Relaxed structures: amorphous SiO2/HfO2 with an oxide layer of 75% Ho and 25% B

Each slab has the added oxide between SiO2 below and HfO2 above. Learned potentials melted, quenched and relaxed it. DFT then relaxed only its middle, for up to 12 steps.

A slab (B2Hf24Ho6O108Si24), relaxed in r2SCAN:
164
Lattice="10.5 0 0 0 10.5 0 0 0 29" pbc="T T F"
O 5.556 5.339 5.234
O 2.915 6.08 5.261
O 3.831 10.454 5.273
O 4.749 7.971 5.355
O 6.627 9.704 5.377
O 1.243 9.675 5.508
Si 4.431 6.442 5.739
O 7.293 3.114 5.786
O 9.223 9.119 5.776
Si 5.069 9.499 5.813
O 1.045 4.351 5.895
O 0.517 7.113 5.893
Si 2.395 0.167 6.072
O 1.891 1.73 6.126
O 9.864 2.401 6.197
Si 6.113 4.17 6.232
Si 1.555 5.878 6.15
Si 0.204 8.68 6.285
Si 7.862 9.688 6.454
Si 0.844 2.901 6.631
O 4.822 3.277 6.705
Si 8.362 2.306 6.764
O 8.015 0.734 6.943
O 4.457 6.346 7.354
O 5.171 9.845 7.412
O 6.718 4.893 7.571
O 2.683 10.059 7.558
O 1.917 5.953 7.732
O 7.599 8.615 7.669
O 0.293 8.938 7.892
O 8.348 3.036 8.234
O 0.941 3.118 8.244
Si 4.509 2.993 8.284
Si 3.371 5.82 8.416
Si 4.021 10.445 8.394
O 3.85 1.557 8.483
Si 7.117 3.914 8.815
O 3.652 4.265 8.834
O 5.901 2.884 9.098
Si 7.848 8.689 9.282
Si 0.21 9.045 9.459
O 9.188 9.513 9.703
O 3.254 6.536 9.818
Si 0.772 3.43 9.855
O 4.093 9.972 9.912
O 7.994 7.231 10.002
O 0.589 7.625 10.045
O 0.484 5.038 10.059
O 7.37 4.595 10.238
O 6.779 9.556 10.159
O 1.142 10.094 10.257
O 10.038 2.644 10.502
O 2.105 3.192 10.752
Si 0.64 6.332 10.973
O 4.752 7.76 11.136
Si 4.34 9.27 11.323
O 4.836 5.144 11.35
Si 3.791 6.452 11.396
Si 6.386 4.723 11.595
Si 8.25 7.001 11.619
Si 7.053 9.712 11.769
Si 1.429 10.097 11.84
O 2.018 6.428 11.906
O 9.778 6.482 11.916
Ho 8.601 2.462 11.979
O 2.906 9.366 12.13
O 7.559 0.619 12.326
O 1.34 1.119 12.336
O 6.605 3.309 12.312
O 7.213 5.955 12.296
O 7.93 8.459 12.299
O 5.505 9.786 12.359
O 4.156 1.579 12.508
Hf 2.675 2.71 12.575
O 0.543 9.347 12.971
O 4.003 6.786 13.181
O 3.551 4.171 13.65
Ho 5.79 1.309 13.752
O 9.433 2.052 13.895
Ho 2.159 8.027 13.95
Hf 0.597 0.911 14.315
Si 3.718 5.624 14.261
O 1.75 2.478 14.506
O 2.159 10.09 14.924
O 6.475 2.928 14.979
O 2.279 6.046 14.95
O 7.149 0.189 15.456
O 4.688 5.45 15.548
B 3.418 9.905 15.483
O 4.281 0.464 15.66
O 3.702 8.56 15.695
Ho 8.365 2.061 15.882
O 10.227 0.818 16.092
Ho 2.52 3.994 16.132
Hf 6.061 4.088 16.508
O 8.233 4.219 16.523
B 7.093 9.879 16.531
O 4.261 3.01 16.939
O 8.135 9.129 17.047
O 0.885 3.214 17.245
Ho 4.263 7.097 17.36
O 5.963 9.863 17.402
O 6.164 5.956 17.476
Hf 4.67 1.145 17.644
O 6.561 2.289 17.59
O 10.437 6.311 17.636
O 2.802 5.5 17.808
O 0.551 9.546 17.756
Hf 0.502 1.288 17.884
Hf 9.716 4.309 17.949
Hf 9.662 8.12 18.032
O 9.224 2.272 18.131
O 2.777 0.582 18.206
O 2.858 7.895 18.862
Hf 1.545 6.158 19.192
O 8.213 4.355 19.286
O 8.178 7.728 19.283
Hf 6.895 9.402 19.259
Hf 1.854 9.551 19.322
O 8.124 0.422 19.45
Hf 7.451 2.28 19.385
Hf 6.819 5.885 19.351
O 5.531 0.799 19.574
O 0.405 4.566 19.635
O 5.603 7.727 19.61
O 0.497 0.652 19.746
O 5.65 4.345 19.748
O 0.397 7.886 19.71
O 1.553 2.542 21.363
O 6.803 2.542 21.361
O 1.554 6.043 21.365
O 6.804 6.044 21.362
O 1.557 9.537 21.367
O 6.805 9.54 21.363
O 9.526 2.541 21.555
O 4.276 2.55 21.556
O 9.527 6.045 21.559
O 4.275 6.053 21.558
O 4.276 9.548 21.558
O 9.528 9.542 21.558
Hf 0.142 0.793 21.845
Hf 5.391 0.798 21.844
Hf 0.141 4.294 21.845
Hf 5.391 4.301 21.844
Hf 0.145 7.794 21.85
Hf 5.394 7.799 21.847
Hf 2.806 2.549 22.947
Hf 8.054 2.542 22.945
Hf 8.056 6.043 22.948
Hf 8.057 9.542 22.948
Hf 2.806 6.049 22.95
Hf 2.809 9.546 22.951
O 1.51 0.798 23.32
O 6.759 0.796 23.319
O 1.51 4.299 23.32
O 6.76 4.297 23.319
O 1.515 7.793 23.326
O 6.764 7.794 23.321
O 3.952 0.8 23.369
O 9.201 0.792 23.369
O 3.952 4.3 23.371
O 9.201 4.291 23.368
O 3.958 7.801 23.377
O 9.206 7.794 23.375

A slab (B2Hf24Ho6O108Si24), relaxed in r2SCAN:
164
Lattice="10.5 0 0 0 10.5 0 0 0 29" pbc="T T F"
O 7.792 6.409 5.247
O 9.318 0.576 5.36
O 4.4 3.028 5.437
O 6.5 4.325 5.4
O 5.131 6.697 5.355
O 0.735 9.336 5.384
O 9.634 3.344 5.531
O 1.735 3.892 5.622
O 2.828 7.731 5.644
O 7.236 1.981 5.685
O 10.344 5.91 5.738
Si 6.416 5.857 5.821
Si 8.843 1.992 6.021
Si 5.953 2.95 6.002
O 9.013 8.357 6
Si 0.259 4.372 6.141
Si 9.833 9.723 6.097
Si 9.035 6.769 6.202
Si 2.049 9.017 6.242
O 2.794 10.474 6.349
Si 3.193 3.701 6.35
Si 3.943 6.858 6.457
O 3.531 5.275 6.831
O 3.059 2.506 7.472
O 6.294 5.914 7.451
O 9.304 1.963 7.59
O 5.747 2.725 7.591
Si 2.815 0.906 7.702
O 4.352 7.884 7.694
O 1.593 8.544 7.724
O 9.842 10.011 7.697
O 0.318 4.396 7.769
O 8.743 6.346 7.775
Si 10.226 0.905 8.424
O 1.346 0.961 8.393
O 3.918 0.04 8.587
Si 7.461 5.685 8.553
O 7.516 4.09 8.87
O 1.757 6.328 8.949
Si 4.322 8.983 8.902
Si 6.34 3.002 9.023
Si 0.638 5.179 9.194
Si 1.749 7.92 9.198
O 5.807 9.012 9.536
O 6.878 1.665 9.752
O 5.081 3.575 9.848
O 9.886 5.994 9.946
O 3.141 8.421 9.878
O 9.821 0.858 9.98
O 6.923 6.213 9.991
O 0.495 8.353 10.116
O 1.304 4.135 10.207
O 8.344 8.409 10.269
Si 9.705 7.517 10.605
Si 6.857 8.871 10.75
Si 7.05 1.426 11.345
Si 4.835 3.604 11.435
Si 10.049 1.194 11.567
Si 6.479 6.155 11.557
O 6.849 10.308 11.575
O 0.833 2.162 11.701
Si 1.664 3.555 11.697
O 8.52 1.976 11.83
O 3.315 3.256 11.778
O 6.225 7.769 11.822
O 5.265 5.126 11.883
O 5.966 2.502 12.057
O 9.69 7.321 12.19
O 10.173 0.032 12.627
O 7.67 5.67 12.56
O 1.281 4.497 12.903
Si 8.706 6.726 13.331
Ho 7.899 2.866 13.971
O 7.301 0.967 14.192
O 7.948 7.877 14.155
Ho 6.332 9.649 14.308
O 9.956 2.512 14.398
O 9.593 5.94 14.416
O 4.245 0.158 14.596
Ho 0.152 0.517 14.708
O 2.265 1.413 14.752
B 2.934 0.184 14.95
Ho 0.521 4.285 14.87
O 6.081 3.337 15.475
O 2.127 9.784 15.649
Ho 3.934 2.445 15.751
O 2.408 4.086 15.908
O 9.37 9.749 15.878
Ho 9.398 7.617 15.999
O 8.351 3.814 16.078
O 6.024 9.128 16.23
B 7.091 3.39 16.393
O 0.073 5.83 17.103
O 3.875 0.785 17.414
O 0.366 0.667 17.583
O 8.116 8.122 17.598
O 0.427 8.535 17.646
O 6.862 3.061 17.709
O 3.926 5.851 17.743
O 3.959 3.343 17.782
O 0.378 3.413 17.765
O 7.301 5.628 17.828
O 3.739 8.684 17.831
Hf 2.062 9.889 17.802
O 7.343 0.383 17.852
Hf 2.181 4.587 17.868
Hf 5.454 9.908 17.867
Hf 9.142 9.965 17.943
Hf 9.161 4.633 17.987
Hf 5.533 4.748 18.308
Hf 0.391 1.986 19.212
O 1.973 6.141 19.227
Hf 3.793 7.284 19.231
Hf 7.323 1.836 19.325
Hf 3.84 1.962 19.288
Hf 7.442 7.218 19.253
Hf 0.351 7.342 19.274
O 2.142 0.829 19.352
O 9.23 6.091 19.441
O 5.515 0.872 19.514
O 9.168 0.905 19.492
O 5.772 8.642 19.502
O 2.157 3.404 19.649
O 8.998 3.395 19.609
O 5.582 6.18 19.662
O 2.044 8.663 19.698
O 9.157 8.703 19.74
O 5.589 3.412 19.802
O 0.364 2.276 21.374
O 3.861 2.277 21.373
O 7.362 2.277 21.375
O 0.364 7.527 21.366
O 3.865 7.528 21.365
O 7.366 7.528 21.367
O 0.364 4.803 21.564
O 3.861 4.803 21.561
O 7.363 4.804 21.563
O 0.364 10.055 21.563
O 3.869 10.056 21.562
O 7.367 10.057 21.56
Hf 2.116 8.94 21.846
Hf 5.617 8.94 21.846
Hf 9.114 8.939 21.849
Hf 2.112 3.685 21.856
Hf 5.612 3.688 21.853
Hf 9.113 3.688 21.855
Hf 3.863 6.276 22.949
Hf 0.365 1.023 22.957
Hf 3.867 1.023 22.956
Hf 7.366 1.024 22.957
Hf 0.365 6.275 22.951
Hf 7.364 6.276 22.951
O 2.112 2.316 23.331
O 5.609 2.32 23.329
O 9.116 2.318 23.329
O 2.113 7.568 23.318
O 5.614 7.571 23.321
O 9.117 7.569 23.323
O 2.115 5.126 23.38
O 5.612 5.13 23.375
O 9.113 5.128 23.378
O 2.117 10.374 23.376
O 5.619 10.376 23.378
O 9.113 10.375 23.381

A slab (B2Hf24Ho6O108Si24), relaxed in r2SCAN:
164
Lattice="10.5 0 0 0 10.5 0 0 0 29" pbc="T T F"
O 3.676 7.601 5.294
O 3.082 10.198 5.428
O 5.307 5.463 5.51
O 2.122 2.226 5.591
O 2.661 4.949 5.585
O 0.123 4.007 5.786
O 5.762 9.239 5.801
Si 3.829 6.07 5.891
O 0.396 0.261 6.019
O 7.866 4.524 6.043
O 7.292 7.121 6.035
Si 4.127 9.036 5.973
O 8.884 2.026 6.144
Si 1.704 3.715 6.148
O 8.358 9.813 6.098
Si 1.979 0.696 6.167
Si 6.698 5.622 6.39
Si 9.169 3.607 6.468
Si 7.172 8.71 6.467
Si 9.377 0.523 6.596
O 3.804 6.419 7.474
O 4.008 9.13 7.59
O 2.336 0.606 7.762
O 1.901 3.538 7.75
O 6.119 5.39 7.942
O 9.402 3.874 8.053
O 7.287 8.563 8.101
O 9.405 0.626 8.223
O 8.967 6.445 8.337
Si 3.455 10.267 8.585
Si 4.685 5.792 8.665
Si 9.754 5.168 8.958
O 0.86 5.498 9.011
Si 8.414 7.812 9.012
O 4.608 0.813 9.108
Si 2.028 4.339 9.153
O 3.628 4.673 9.286
O 9.588 8.783 9.363
Si 10.097 10.289 9.499
O 1.176 9.819 9.721
O 4.895 6.837 9.871
O 3.47 9.736 10.206
O 1.562 3.447 10.438
O 9.249 4.862 10.432
O 7.632 7.356 10.357
Si 4.537 0.537 10.713
O 2.471 7.46 10.735
O 9.685 0.528 10.845
Si 2.062 9.02 10.882
O 5.986 0.39 11.3
Si 4.043 7.1 11.284
O 3.582 1.455 11.605
Si 7.878 7.699 11.927
Si 1.12 3.484 12.009
Si 9.399 5.327 11.977
O 7.845 9.298 12.014
O 4.489 8.378 12.145
O 4.221 5.785 12.182
O 9.335 6.954 12.222
O 1.78 9.503 12.337
Si 9.608 1.011 12.395
O 0.081 2.306 12.407
O 0.399 4.873 12.45
Si 6.942 0.02 12.586
O 8.034 1.246 12.73
O 8.175 4.676 12.726
Ho 6.027 4.756 12.768
O 2.44 3.401 12.935
Si 3.645 2.301 13.036
O 6.845 7.003 12.952
O 5.106 2.882 13.248
O 10.184 0.056 13.594
O 6.067 10.217 13.884
Ho 5.129 7.916 14.224
O 3.268 1.326 14.261
Ho 2.062 10.069 14.337
O 8.845 8.632 14.383
B 9.854 9.449 14.455
O 5.884 5.304 14.823
Ho 8.287 6.552 14.875
O 8.487 4.284 15.225
O 3.518 6.919 15.437
O 0.354 9.3 15.408
O 0.025 6.508 15.451
O 3.841 9.429 15.456
Ho 5.115 0.826 15.593
B 9.589 3.838 15.56
Ho 1.943 5.459 15.586
O 6.71 7.818 15.686
O 0.24 3.377 15.893
O 3.742 3.92 15.964
Si 5.316 4.338 15.959
O 6.13 2.912 16.204
Hf 10.475 7.895 16.993
Hf 3.383 8.174 17.093
O 8.638 6.824 17.17
O 1.8 6.893 17.243
O 6.095 10.239 17.219
O 3.857 1.204 17.413
O 5.515 4.936 17.509
Hf 7.104 8.381 17.532
O 1.801 9.412 17.528
O 1.846 4.468 17.618
O 8.986 9.317 17.6
O 8.893 4.099 17.887
O 5.185 7.753 17.852
Hf 3.577 3.144 17.997
Hf 0.266 3.211 18.09
Hf 6.996 3.295 18.114
O 10.325 1.309 18.21
O 7.596 1.576 18.697
O 2.004 2.286 18.871
Hf 1.835 0.253 19.013
Hf 5.434 0.503 18.99
O 5.27 2.53 18.966
O 0.011 6.977 18.974
Hf 8.931 0.123 19.106
Hf 8.795 5.859 19.076
Hf 1.817 5.93 19.152
Hf 5.243 6.185 19.207
O 7.144 7.047 19.206
O 3.389 7.125 19.23
O 3.642 4.603 19.563
O 7.058 9.725 19.59
O 3.689 10.038 19.563
O 0.164 4.482 19.663
O 7.058 4.589 19.653
O 0.207 9.786 19.722
O 1.878 0.51 21.274
O 5.378 0.513 21.269
O 8.869 0.512 21.271
O 1.88 5.762 21.279
O 5.382 5.764 21.281
O 8.871 5.763 21.283
O 1.882 3.233 21.468
O 5.379 3.236 21.473
O 8.877 3.236 21.471
O 1.881 8.483 21.47
O 5.383 8.482 21.474
O 8.88 8.482 21.47
Hf 0.13 4.349 21.76
Hf 3.631 4.349 21.761
Hf 7.128 4.353 21.764
Hf 0.129 9.597 21.756
Hf 3.633 9.597 21.754
Hf 7.13 9.598 21.755
Hf 1.88 1.76 22.858
Hf 5.378 1.758 22.857
Hf 8.876 1.762 22.857
Hf 1.881 7.012 22.862
Hf 5.382 7.011 22.867
Hf 8.879 7.013 22.866
O 0.122 0.465 23.227
O 3.632 0.463 23.227
O 7.125 0.465 23.229
O 0.131 5.715 23.234
O 3.63 5.715 23.236
O 7.127 5.716 23.245
O 0.131 2.906 23.28
O 3.627 2.905 23.287
O 7.128 2.907 23.287
O 0.131 8.158 23.285
O 3.631 8.157 23.285
O 7.133 8.16 23.289

A slab (B2Hf24Ho6O108Si24), relaxed in r2SCAN:
164
Lattice="10.5 0 0 0 10.5 0 0 0 29" pbc="T T F"
O 2.317 4.683 5.253
O 4.77 3.497 5.446
O 10.159 4.002 5.415
O 4.715 6.122 5.523
O 7.372 3.883 5.805
Si 3.841 4.795 5.845
O 1.594 2.268 6.026
Si 1.159 3.825 6.041
O 6.919 7.622 6.057
O 6.469 1.469 6.278
Si 6.066 3.047 6.329
O 2.811 0.039 6.399
Si 8.874 3.632 6.367
O 8.157 9.908 6.399
Si 5.41 7.195 6.533
O 4.389 8.449 6.601
O 8.982 2.022 6.66
O 9.612 7.793 6.813
Si 8.081 8.376 6.941
Si 7.846 0.887 6.956
Si 2.26 1.358 7.175
Si 3.17 9.232 7.292
O 3.602 4.779 7.444
O 1.856 8.238 7.459
O 1.033 4.197 7.628
O 8.996 4.578 7.689
O 5.712 3.369 7.901
Si 0.318 7.854 7.934
O 3.384 2.216 7.988
O 5.585 6.609 8.048
O 1.217 0.791 8.278
Si 4.162 3.597 8.386
O 7.768 0.681 8.541
Si 10.361 4.846 8.542
O 7.567 8.204 8.5
O 0.245 6.421 8.708
O 3.718 9.927 8.668
O 10.392 9.069 8.911
Si 6.626 7.068 9.179
Si 0.531 10.436 9.487
O 7.384 5.821 9.887
O 4.071 3.922 9.959
O 10.259 4.161 9.978
Si 8.101 0.672 10.136
O 9.735 0.551 10.239
Si 3.38 10.406 10.196
O 5.78 7.807 10.314
O 3.832 1.42 10.514
O 1.793 10.168 10.498
O 7.108 10.021 10.719
Si 3.426 2.881 11.022
O 1.84 2.989 10.984
O 7.77 1.893 11.157
Si 5.861 9.125 11.208
O 4.34 9.642 11.236
Si 0.488 3.781 11.383
Si 7.238 5.561 11.495
O 5.731 5.554 12.007
O 8.027 4.287 12.053
O 10.066 2.72 12.187
O 7.983 6.855 12.209
O 0.814 5.058 12.268
Si 8.452 2.752 12.375
O 4.011 3.185 12.538
O 6.152 8.744 12.75
O 0.154 8.469 13.229
Si 7.197 7.692 13.337
O 2.225 1.526 13.592
B 9.605 9.113 13.721
Ho 4.634 5.671 13.752
Ho 0.766 6.432 13.779
O 8.101 2.419 13.921
Si 3.404 2.525 13.928
O 2.962 6.939 13.858
O 9.644 10.445 14.012
O 8.39 8.481 14.152
O 6.512 6.856 14.534
Hf 1.152 0.131 14.602
O 3.051 3.929 14.711
O 4.543 1.771 14.825
O 3.286 9.943 15.109
O 9.522 5.922 15.175
O 5.994 10.026 15.403
Si 4.585 0.295 15.54
Ho 7.987 0.413 15.635
Ho 8.45 3.876 15.68
B 2.914 4.938 15.68
O 0.454 1.499 15.755
O 1.725 5.618 15.784
O 1 8.994 15.782
Ho 2.866 7.837 15.854
O 4.095 5.544 16.046
Hf 8.25 7.159 16.082
O 7.203 2.333 16.523
O 7.152 5.35 16.569
O 9.017 9.065 16.592
O 4.54 0.513 17.219
O 9.905 3.653 17.28
O 4.314 7.67 17.526
Hf 0.678 2.158 17.649
O 6.832 7.683 17.595
O 1.743 0.257 17.685
O 2.132 3.7 17.651
Ho 0.582 5.471 17.701
O 1.579 7.553 17.747
O 7.043 0.149 17.764
Hf 5.57 5.819 17.807
Hf 0.27 9.263 17.782
O 9.277 6.687 17.888
Hf 5.903 2.075 18.037
O 5.058 3.871 18.014
Hf 5.575 9.24 18.042
O 9.753 0.813 18.215
Hf 2.868 0.41 19.326
Hf 3.25 3.835 19.292
O 4.02 5.759 19.252
Hf 8.048 7.405 19.3
Hf 2.872 7.452 19.295
O 9.364 9.003 19.345
Hf 8.25 0.247 19.356
O 4.173 1.974 19.376
O 4.12 9.281 19.419
O 6.715 5.896 19.559
O 6.985 1.924 19.671
O 1.558 2.111 19.664
O 1.54 5.662 19.687
O 6.792 9.101 19.739
O 1.55 9.171 19.736
O 2.737 0.379 21.38
O 7.989 0.372 21.388
O 2.735 3.881 21.384
O 7.986 3.878 21.387
O 2.731 7.388 21.382
O 7.983 7.377 21.386
O 0.211 0.38 21.575
O 5.463 0.379 21.58
O 0.21 3.881 21.576
O 5.462 3.879 21.581
O 0.206 7.381 21.575
O 5.458 7.379 21.578
Hf 1.328 2.13 21.865
Hf 6.578 2.128 21.873
Hf 1.324 5.633 21.866
Hf 6.575 5.631 21.872
Hf 1.327 9.131 21.864
Hf 6.576 9.129 21.871
Hf 3.99 0.378 22.965
Hf 9.245 0.376 22.967
Hf 3.99 3.878 22.968
Hf 9.242 3.878 22.968
Hf 3.987 7.38 22.966
Hf 9.24 7.379 22.968
O 2.699 2.131 23.337
O 7.951 2.131 23.343
O 2.695 5.634 23.337
O 7.949 5.631 23.342
O 2.698 9.135 23.337
O 7.949 9.128 23.344
O 5.139 2.128 23.394
O 10.391 2.128 23.388
O 5.136 5.63 23.394
O 10.389 5.63 23.391
O 5.138 9.127 23.393
O 10.391 9.129 23.391

A slab (B2Hf24Ho6O108Si24), relaxed in r2SCAN:
164
Lattice="10.5 0 0 0 10.5 0 0 0 29" pbc="T T F"
O 1.498 8.148 5.312
O 4.139 8.991 5.442
O 9.318 9.075 5.414
O 3.448 6.298 5.732
O 6.758 9.815 5.681
Si 2.994 7.885 5.915
Si 0.307 8.926 6.103
O 0.81 10.486 6.206
Si 8.231 9.89 6.34
Si 5.265 9.789 6.368
O 5.073 0.924 6.542
O 8.931 0.849 6.732
O 4.364 3.748 6.773
O 0.397 2.699 6.984
Si 3.603 5.219 6.993
Si 0.012 1.104 7.095
Si 4.455 2.186 7.379
O 2.082 4.79 7.423
O 2.825 8.132 7.523
O 10.45 8.149 7.521
O 2.952 1.601 7.578
O 5.263 8.869 7.745
O 8.076 9.159 7.773
Si 1.056 3.74 8.093
O 4.382 6.175 8.101
O 8.307 6.559 8.193
Si 4.171 7.804 8.381
Si 9.045 8.014 8.351
O 0.596 0.721 8.593
O 5.297 2.321 8.778
Si 2.056 1.378 8.911
O 6.665 4.502 8.893
O 10.365 4.466 8.899
O 1.792 2.943 9.311
Si 7.57 5.754 9.458
Si 5.965 3.315 9.809
O 3.858 8.111 9.921
O 9.454 8.428 9.864
O 2.695 0.577 10.128
Si 9.902 4.16 10.393
O 6.628 6.642 10.473
O 8.701 5.241 10.556
O 6.933 2.458 10.728
O 9.453 2.66 10.685
O 1.28 7.553 10.679
O 4.778 3.822 10.768
O 3.131 5.808 10.787
Si 2.862 7.396 11.017
Si 0.041 8.515 11.088
O 0.714 9.949 11.494
Si 2.014 0.456 11.626
O 0.496 4.537 11.582
Si 8.22 2.196 11.686
Si 3.985 4.833 11.709
O 1.397 1.945 11.956
O 8.355 0.658 12.062
Si 6.398 6.709 12.104
O 9.616 7.961 12.317
Si 1.413 3.441 12.479
O 3.275 7.822 12.476
O 3.177 0.103 12.628
O 5.193 5.603 12.559
O 6.211 8.248 12.569
O 2.922 4.026 12.653
O 8.117 3.21 12.945
O 7.583 6.088 13.006
Ho 8.108 9.418 13.129
Ho 9.766 5.845 13.244
Ho 4.41 9.205 13.595
O 0.486 3.563 13.826
O 0.844 6.93 14.076
Ho 6.864 4.339 14.252
O 6.721 0.198 14.49
O 1.376 1.266 14.946
O 3.349 6.409 14.921
B 5.777 1.073 14.989
Si 2.045 7.393 15.006
O 2.681 8.941 15.037
O 4.491 0.641 15.086
O 9.082 9.655 15.052
Si 0.609 2.666 15.223
O 8.609 5.3 15.265
O 6.261 2.283 15.471
O 5.486 7.869 15.693
O 5.563 5.181 15.818
O 9.644 2.363 15.906
Si 4.623 6.476 15.915
Hf 2.69 0.338 16.061
Hf 8.258 0.715 16.053
O 1.605 3.555 16.099
B 8.245 5.638 16.546
O 1.381 7.323 16.504
Ho 9.889 8.438 16.715
O 8.267 6.906 17.067
O 1.371 9.949 17.25
O 7.002 9.952 17.321
O 4.01 6.892 17.43
O 7.818 4.624 17.453
O 9.425 10.468 17.522
O 4.042 9.547 17.642
O 3.319 1.573 17.698
O 7.751 1.964 17.706
Ho 5.838 3.18 17.656
Hf 5.77 8.452 17.689
O 3.945 4.279 17.778
Hf 2.128 3.379 17.989
O 0.363 4.666 18.128
Hf 2.365 8.28 18.062
Hf 9.463 2.987 18.299
O 0.776 1.958 18.466
O 0.416 8.129 18.663
O 5.946 6.905 18.998
Hf 0.227 0.023 19.158
Hf 7.582 0.419 19.229
O 5.705 1.586 19.184
Hf 4.146 0.371 19.276
Hf 4.114 5.596 19.262
Hf 7.597 5.733 19.33
Hf 0.459 6.169 19.464
O 2.462 6.88 19.506
O 5.707 9.54 19.642
O 9.222 1.531 19.686
O 5.813 4.402 19.661
O 2.275 9.797 19.688
O 8.931 4.153 19.797
O 2.385 4.31 19.796
O 9.132 6.773 19.773
O 9.032 9.543 19.823
O 0.464 0.221 21.401
O 3.949 0.213 21.395
O 7.468 0.215 21.4
O 0.465 5.47 21.396
O 3.965 5.466 21.399
O 7.447 5.469 21.401
O 0.459 2.947 21.598
O 3.958 2.937 21.582
O 7.453 2.943 21.588
O 0.464 8.193 21.588
O 3.962 8.189 21.59
O 7.465 8.193 21.598
Hf 2.212 4.06 21.879
Hf 5.704 4.062 21.883
Hf 9.206 4.058 21.881
Hf 2.212 9.311 21.881
Hf 5.712 9.304 21.88
Hf 9.215 9.312 21.887
Hf 0.46 1.474 22.985
Hf 3.956 1.473 22.977
Hf 7.456 1.476 22.979
Hf 0.464 6.726 22.979
Hf 3.961 6.722 22.983
Hf 7.46 6.722 22.985
O 5.706 0.182 23.343
O 9.209 5.433 23.347
O 2.208 0.182 23.357
O 9.214 0.184 23.358
O 2.213 2.625 23.407
O 5.703 2.623 23.407
O 9.202 2.623 23.407
O 2.213 5.433 23.351
O 5.706 5.43 23.361
O 2.211 7.875 23.409
O 5.71 7.872 23.41
O 9.216 7.873 23.41

A slab (B2Hf24Ho6O108Si24), relaxed in r2SCAN:
164
Lattice="10.5 0 0 0 10.5 0 0 0 29" pbc="T T F"
O 9.98 6.447 5.094
O 8.835 9.25 5.115
O 1.002 4.284 5.44
O 8.344 1.584 5.522
Si 9.176 7.733 5.733
O 8.813 4.104 5.836
O 4.013 0.08 5.896
O 3.7 4.014 5.858
Si 10.143 5.045 5.935
O 7.734 7.048 5.925
O 5.351 8.254 5.889
Si 8.335 0.041 6.044
O 2.123 1.965 5.961
O 6.27 3.27 6.106
Si 2.203 3.553 6.266
O 1.362 9.98 6.32
Si 7.845 2.907 6.357
O 6.756 10.362 6.383
Si 2.582 0.539 6.548
O 5.545 5.747 6.476
Si 5.262 9.753 6.512
Si 6.294 7.138 6.606
Si 5.084 4.227 6.674
O 10.095 8.07 7.029
O 9.394 0.018 7.299
Si 0.196 9.522 7.385
O 10.331 5.324 7.537
O 1.98 3.914 7.854
O 7.871 2.614 7.972
O 2.798 0.661 8.148
O 4.989 9.603 8.099
O 4.756 4.007 8.244
O 6.611 7.559 8.153
Si 0.583 4.335 8.584
O 10.26 2.956 8.757
O 0.914 9.46 8.834
Si 5.86 8.619 9.102
Si 8.758 2.785 9.29
Si 2.092 10.406 9.423
Si 4.431 4.167 9.829
O 8.27 4.171 10.011
O 0.741 5.111 9.96
O 4.842 7.807 10.053
O 6.919 9.332 10.126
O 4.003 2.687 10.329
O 1.751 1.163 10.381
O 8.666 1.597 10.379
O 3.263 5.168 10.38
O 2.818 9.338 10.369
O 5.713 4.792 10.68
Si 1.829 4.969 11.146
Si 2.779 2.094 11.216
Si 7.197 4.332 11.207
Si 3.977 8.614 11.196
O 1.803 3.367 11.634
Si 6.545 9.576 11.71
O 4.948 9.808 11.735
O 6.936 2.869 11.847
Si 8.1 1.715 11.915
O 7.384 0.311 12.316
O 7.705 5.46 12.255
O 3.62 7.498 12.279
O 1.311 5.708 12.439
O 3.379 1.375 12.485
O 6.758 8.275 12.676
O 9.14 2.131 13.036
Ho 5.166 5.997 13.116
Ho 0.41 3.332 13.504
Ho 1.79 7.615 13.535
O 2.329 9.648 13.536
O 10.262 8.452 13.637
Si 2.624 0.682 13.792
O 3.679 4.882 13.947
Si 7.928 5.467 13.946
O 1.389 1.632 14.073
Si 6.864 8.155 14.345
O 6.551 4.818 14.387
O 9.33 4.802 14.376
B 10.032 9.459 14.384
O 8.046 7.021 14.463
O 5.527 7.367 14.871
O 3.694 0.855 14.996
O 7.029 9.524 15.062
O 9.71 10.397 15.12
Ho 7.823 0.995 15.383
O 1.176 4.177 15.403
O 2.197 6.87 15.495
Hf 2.912 5.076 15.671
B 4.402 1.01 16.107
O 5.67 1.546 16.057
O 9.18 2.625 16.172
Hf 9.856 4.493 16.357
O 8.318 5.569 17.321
O 3.901 5.837 17.295
Ho 5.686 7.269 17.264
O 3.849 0.813 17.393
O 7.706 0.675 17.583
O 0.378 5.959 17.555
O 3.925 3.297 17.74
O 4.076 8.594 17.672
Ho 2.216 7.413 17.781
O 7.589 8.319 17.791
O 0.342 8.607 17.794
O 0.535 0.908 17.851
O 0.485 3.42 17.877
O 7.444 3.176 18.015
Hf 5.76 2.114 18.093
Hf 2.207 2.038 18.207
Hf 9.273 1.971 18.216
Hf 9.304 7.298 18.162
O 5.877 5.817 18.971
Hf 4.072 4.777 19.197
Hf 7.49 9.807 19.245
O 5.737 0.589 19.316
Hf 7.568 4.731 19.274
Hf 4.067 9.792 19.277
Hf 0.525 9.944 19.312
Hf 0.577 4.811 19.384
O 2.318 5.856 19.389
O 2.395 0.623 19.535
O 9.224 0.524 19.617
O 9.284 5.92 19.665
O 2.265 8.639 19.717
O 2.236 3.341 19.761
O 5.646 3.389 19.764
O 9.291 3.353 19.766
O 5.766 8.635 19.774
O 9.242 8.566 19.789
O 0.506 4.508 21.413
O 4.005 4.507 21.417
O 7.509 4.511 21.419
O 0.511 9.758 21.426
O 4.02 9.761 21.424
O 7.515 9.762 21.429
O 0.511 1.984 21.608
O 4.011 1.985 21.614
O 7.511 1.988 21.62
O 0.511 7.237 21.612
O 4.011 7.237 21.612
O 7.511 7.238 21.619
Hf 2.26 3.102 21.898
Hf 5.76 3.103 21.905
Hf 9.262 3.103 21.902
Hf 2.262 8.353 21.907
Hf 5.762 8.354 21.911
Hf 9.262 8.357 21.912
Hf 0.513 0.521 23.004
Hf 4.012 0.519 23.006
Hf 7.513 0.52 23.01
Hf 0.509 5.766 22.997
Hf 4.007 5.767 22.998
Hf 7.509 5.768 23.003
O 2.259 1.671 23.429
O 5.759 1.67 23.434
O 9.266 1.671 23.431
O 2.258 4.478 23.367
O 5.758 4.477 23.372
O 9.26 4.479 23.371
O 2.26 6.917 23.427
O 5.757 6.917 23.434
O 9.262 6.918 23.432
O 2.264 9.728 23.376
O 5.763 9.73 23.381
O 9.263 9.729 23.384
